Relaxed point defects in Sr3W2O9 (C2/c)

Each is one defect in a periodic cell, named by the atoms that it adds and removes. Nearby atoms may have rearranged, and its site needn't be the most stable one. Unless it was free, the lattice is the bulk crystal's, which may come from another functional.

One interstitial B atom (BO54Sr18W12, charge +3), loosely relaxed in r2SCAN:
85
Lattice="9.6663 0 0.0323 4.8331 8.3768 0.0162 -3.1776 0 13.4064" pbc="T T T"
B 6.924 3.207 0.166
Sr 10.445 4.179 0.797
Sr 5.662 7.035 0.809
O 8.055 2.947 0.875
O 5.881 3.734 0.946
Sr 5.507 1.063 1.081
O 3.229 0.038 1.206
O 0.761 1.319 1.24
O 3.027 2.826 1.288
O 3.478 5.641 1.269
O 10.527 6.76 1.274
O 12.768 8.353 1.322
O 7.793 5.594 1.385
W 2.347 1.378 2.109
W 12.136 6.889 2.158
W 7.272 4.189 2.402
O 6.586 2.495 3.17
O 11.321 5.162 3.234
O 6.39 8 3.211
O 4.057 1.33 3.331
O 8.858 4.05 3.284
Sr 3.943 4.066 3.419
Sr 8.856 7.015 3.402
Sr 8.881 1.288 3.454
O 6.201 5.19 3.469
O 3.895 6.969 3.545
O 11.148 8.102 3.478
O 1.587 2.418 3.592
W 5.64 1.291 4.641
W 10.552 4.139 4.707
W 5.605 6.996 4.701
O 5.03 2.822 5.401
O 9.846 5.624 5.439
O 7.245 6.708 5.432
O 0.241 0.091 5.548
O 7.236 1.19 5.499
O 9.479 2.914 5.527
O 4.701 0.085 5.597
O 2.415 4.023 5.593
O 4.726 5.677 5.612
Sr 2.485 1.426 5.928
Sr 7.218 4.181 6.009
Sr 12.12 6.974 5.959
Sr -0.825 1.462 7.583
Sr 4.089 4.219 7.603
Sr 8.915 6.936 7.597
O 6.736 8.284 7.85
O 6.574 2.731 7.926
O 8.928 4.352 7.932
O 1.819 5.473 7.943
O 4.129 7.275 7.921
O 4.072 1.649 7.95
O 1.445 2.725 7.976
O 6.304 5.577 8.032
O 11.1 8.342 7.957
W 5.647 1.422 8.815
W 0.828 4.199 8.81
W 5.73 7.135 8.777
O 0.187 0.307 9.937
O 4.939 3.066 10.027
O 9.732 5.873 9.955
Sr 2.37 7.085 10.019
O 7.289 1.371 10.061
O 2.431 4.122 10.133
Sr 7.331 4.218 10.078
O 4.631 5.878 10.089
O 4.773 0.273 10.186
Sr 2.495 1.465 10.154
O -0.054 3.078 10.198
O 7.184 6.958 10.172
W 4.135 4.446 11.145
W -0.744 1.439 11.32
W 8.893 6.99 11.375
O 3.435 8.322 12.144
O 0.814 1.567 12.249
O 5.656 4.538 12.154
O 8.298 5.52 12.234
O 10.491 7.138 12.23
O 7.945 2.685 12.254
O 3.544 2.783 12.297
O 3.126 5.467 12.276
O 7.982 8.281 12.298
Sr 5.747 1.31 12.443
Sr 0.851 4.181 12.531
Sr 5.699 7.051 12.576

One interstitial B atom (BO54Sr18W12, charge +1, atomic moments summing to 1.8 μB), loosely relaxed in r2SCAN:
85
Lattice="9.6663 0 0.0323 4.8331 8.3768 0.0162 -3.1776 0 13.4064" pbc="T T T"
B 8.259 4.393 0.165
Sr 5.547 1.398 0.795
Sr 5.637 6.933 0.761
O 8.344 3.187 0.866
O 7.903 5.495 0.901
Sr 10.811 4.217 1.092
O 3.138 2.757 1.231
O 3.373 5.723 1.221
O 8.135 8.363 1.221
O 7.824 0.182 1.283
O 0.844 1.154 1.273
O 5.728 3.938 1.31
O 10.528 6.844 1.316
W 2.434 1.294 2.113
W 12.117 7.052 2.152
W 7.206 4.135 2.355
O 4.296 1.453 3.229
O 8.974 4.344 3.197
O 4.27 7.16 3.229
O 6.748 2.61 3.432
O 1.594 2.702 3.374
Sr 4.029 4.155 3.383
O 11.522 5.424 3.379
Sr 8.917 7.007 3.444
O 1.909 0.018 3.524
Sr 8.958 1.354 3.465
O 6.418 5.486 3.473
O 11.31 8.099 3.608
W 10.548 4.193 4.648
W 5.639 1.364 4.682
W 5.638 6.984 4.674
O 9.482 2.943 5.445
O 0.141 0.053 5.538
O 5 2.871 5.471
O 4.625 5.718 5.501
O 9.856 5.659 5.466
O 4.633 0.142 5.57
O 7.21 1.214 5.593
O 2.387 3.974 5.579
O 7.211 6.758 5.569
Sr 2.388 1.373 5.93
Sr 12.076 7.002 5.947
Sr 7.251 4.174 5.965
Sr -0.863 1.366 7.602
Sr 4.012 4.226 7.569
Sr 8.859 6.97 7.621
O 1.306 2.679 7.892
O 6.578 2.686 7.943
O 8.82 4.415 7.922
O 1.706 5.471 7.898
O 6.237 5.504 7.944
O 4.038 7.171 7.928
O 6.613 8.235 7.929
O 11.071 8.334 7.948
O 4.024 1.674 7.963
W 5.613 1.417 8.826
W 0.74 4.174 8.76
W 5.63 6.979 8.816
O 0.117 0.093 10.041
Sr 2.383 1.326 10.045
O 2.396 3.944 9.95
Sr 2.381 7.029 10.037
O 4.673 0.087 10.065
O 7.23 1.237 10.092
O -0.2 2.904 10.075
O 5.039 2.876 10.143
Sr 7.225 4.21 10.108
O 4.665 5.667 10.064
O 9.797 5.676 10.094
O 7.207 6.812 10.124
W 3.858 4.174 11.156
W -0.844 1.423 11.317
W 8.873 6.964 11.366
O 2.946 5.465 12.112
O 0.764 1.558 12.189
O 3.365 2.708 12.168
O 3.384 8.31 12.206
O 7.914 8.257 12.237
O 7.901 2.679 12.287
O 5.568 4.498 12.301
O 8.262 5.507 12.272
O 10.436 7.208 12.261
Sr 5.669 7.1 12.42
Sr 5.634 1.39 12.487
Sr 0.81 4.145 12.527

One interstitial B atom (BO54Sr18W12, charge +2, atomic moments summing to 0.9 μB), loosely relaxed in r2SCAN:
85
Lattice="9.6663 0 0.0323 4.8331 8.3768 0.0162 -3.1776 0 13.4064" pbc="T T T"
B 6.9 3.189 0.16
Sr 10.413 4.19 0.819
Sr 5.69 7.015 0.836
O 8.042 2.91 0.855
O 5.833 3.702 0.907
Sr 5.523 1.051 1.123
O 3.244 0.046 1.218
O 0.765 1.301 1.223
O 2.998 2.846 1.283
O 7.826 5.568 1.338
O 3.497 5.652 1.252
O 10.536 6.759 1.269
O 12.777 8.354 1.334
W 2.341 1.392 2.111
W 12.151 6.878 2.167
W 7.274 4.177 2.368
O 6.599 2.505 3.18
O 11.339 5.181 3.224
O 6.399 8.002 3.207
O 4.055 1.371 3.331
Sr 3.98 4.095 3.43
O 8.858 4.175 3.449
Sr 8.849 6.966 3.401
Sr 8.892 1.284 3.468
O 6.214 5.282 3.527
O 11.11 8.125 3.457
O 1.566 2.401 3.578
O 3.847 6.977 3.566
W 5.637 1.29 4.634
W 10.514 4.161 4.694
W 5.654 6.95 4.686
O 5.06 2.834 5.407
O 0.251 0.067 5.521
O 7.241 1.176 5.49
O 9.911 5.668 5.499
O 7.269 6.772 5.507
O 4.687 0.106 5.599
O 9.527 2.905 5.58
O 2.426 4.02 5.552
O 4.736 5.678 5.63
Sr 2.451 1.426 5.9
Sr 7.242 4.187 5.942
Sr 12.149 6.957 5.933
Sr -0.814 1.443 7.547
Sr 4.083 4.195 7.556
Sr 8.921 6.949 7.574
O 4.078 1.645 7.937
O 6.591 2.719 7.917
O 8.93 4.362 7.927
O 4.131 7.273 7.917
O 6.735 8.297 7.886
O 1.448 2.723 7.981
O 1.837 5.465 7.96
O 6.313 5.576 8.025
O 11.112 8.338 7.954
W 5.656 1.42 8.806
W 0.825 4.2 8.807
W 5.727 7.121 8.778
O 0.156 0.304 9.936
O 4.926 3.062 10.006
O 9.722 5.86 9.958
Sr 2.368 7.083 10.021
O 7.242 1.358 10.088
Sr 2.488 1.46 10.133
Sr 7.327 4.217 10.075
O 4.61 5.861 10.063
O 4.74 0.243 10.158
O -0.08 3.059 10.183
O 2.403 4.104 10.151
O 7.144 6.941 10.202
W 4.125 4.435 11.137
W -0.743 1.437 11.324
W 8.891 6.993 11.374
O 5.654 4.539 12.132
O 0.814 1.566 12.246
O 8.297 5.521 12.237
O 10.49 7.141 12.224
O 3.438 8.319 12.151
O 7.941 2.686 12.254
O 3.55 2.782 12.273
O 3.123 5.473 12.259
O 7.986 8.284 12.3
Sr 5.748 1.298 12.458
Sr 0.842 4.176 12.546
Sr 5.702 7.046 12.602
